Relaxed crystal structures

Zn3GeAs2Se2 (P-4m2), relaxed in r2SCAN+rVV10:
{"group": "P-4m2", "cell": {"a": 3.976, "c": 11.318}, "sites": [["Ge", "1a", 0, 0, 0], ["Zn", "1d", 0, 0, 0.5], ["Zn", "2f", 0.5, 0.5, 0.2481], ["As", "2g", 0, 0.5, 0.1278], ["Se", "2g", 0, 0.5, 0.6252]]}

Zn3GeP2Se2 (P-4m2), relaxed in r2SCAN+rVV10:
{"group": "P-4m2", "cell": {"a": 3.877, "c": 11.187}, "sites": [["Ge", "1a", 0, 0, 0], ["Zn", "1d", 0, 0, 0.5], ["Zn", "2f", 0.5, 0.5, 0.2378], ["P", "2g", 0, 0.5, 0.1222], ["Se", "2g", 0, 0.5, 0.6302]]}

ZnAlPSe (R3m), relaxed in r2SCAN+rVV10:
{"group": "R3m", "cell": {"a": 3.915, "c": 38.589}, "sites": [["Al", "3a", 0, 0, 0], ["P", "3a", 0, 0, 0.0626], ["Al", "3a", 0, 0, 0.7477], ["Se", "3a", 0, 0, 0.8109], ["Zn", "3a", 0, 0, 0.5015], ["Se", "3a", 0, 0, 0.5631], ["Zn", "3a", 0, 0, 0.2543], ["P", "3a", 0, 0, 0.3147]]}

Zn3SiP2Se2 (P-4m2), relaxed in r2SCAN+rVV10:
{"group": "P-4m2", "cell": {"a": 3.823, "c": 11.211}, "sites": [["Si", "1a", 0, 0, 0], ["Zn", "1d", 0, 0, 0.5], ["Zn", "2f", 0.5, 0.5, 0.2348], ["P", "2g", 0, 0.5, 0.1155], ["Se", "2g", 0, 0.5, 0.6318]]}

ZnAlAsSe (P3m1), relaxed in r2SCAN+rVV10:
{"group": "P3m1", "cell": {"a": 4, "c": 19.582}, "sites": [["Al", "1a", 0, 0, 0], ["As", "1a", 0, 0, 0.1274], ["Al", "1b", "1/3", "2/3", 0.1673], ["As", "1b", "1/3", "2/3", 0.2947], ["Al", "1c", "2/3", "1/3", 0.3341], ["Se", "1c", "2/3", "1/3", 0.4588], ["Zn", "1a", 0, 0, 0.5033], ["Se", "1a", 0, 0, 0.6253], ["Zn", "1b", "1/3", "2/3", 0.6695], ["Se", "1b", "1/3", "2/3", 0.7916], ["Zn", "1c", "2/3", "1/3", 0.8369], ["As", "1c", "2/3", "1/3", 0.9604]]}

Zn2TeSe (P-4m2), relaxed in r2SCAN+rVV10:
{"group": "P-4m2", "cell": {"a": 4.152, "c": 5.847}, "sites": [["Se", "1a", 0, 0, 0], ["Te", "1c", 0.5, 0.5, 0.5], ["Zn", "2g", 0, 0.5, 0.2314]]}

Zn3SiAs2Se2 (P-4m2), relaxed in r2SCAN+rVV10:
{"group": "P-4m2", "cell": {"a": 3.923, "c": 11.351}, "sites": [["Si", "1a", 0, 0, 0], ["Zn", "1d", 0, 0, 0.5], ["Zn", "2f", 0.5, 0.5, 0.2454], ["As", "2g", 0, 0.5, 0.1218], ["Se", "2g", 0, 0.5, 0.6268]]}

Zn3GeP2Se2 (I-42d), relaxed in r2SCAN+rVV10:
{"group": "I-42d", "cell": {"a": 11.064, "c": 21.972}, "sites": [["Ge", "16e", 0.1156, 0.1233, 0.0608], ["Zn", "16e", 0.3647, 0.3724, 0.0642], ["Zn", "16e", 0.6296, 0.1193, 0.0604], ["Zn", "16e", 0.1204, 0.6286, 0.0647], ["P", "16e", 0.2475, 0.0054, 0.0004], ["P", "8c", 0, 0, 0.1249], ["P", "8d", 0.2357, 0.25, 0.125], ["Se", "16e", 0.2537, -0.0045, 0.4991], ["Se", "8c", 0, 0, 0.6242], ["Se", "8d", 0.7458, 0.25, 0.125]]}

Zn3GeP2Se2 (Pm), relaxed in r2SCAN+rVV10:
{"group": "Pm", "cell": {"a": 6.744, "b": 3.887, "c": 6.828, "beta": 109.48}, "sites": [["Ge", "1a", 0, 0, 0], ["Zn", "1b", 0.5257, 0.5, 0.0092], ["Se", "1a", 0.1436, 0, 0.3852], ["Se", "1b", 0.6373, 0.5, 0.3867], ["Zn", "1a", 0.5381, 0, 0.5383], ["Zn", "1b", 0.0111, 0.5, 0.5293], ["P", "1a", 0.6398, 0, 0.896], ["P", "1b", 0.1485, 0.5, 0.8959]]}
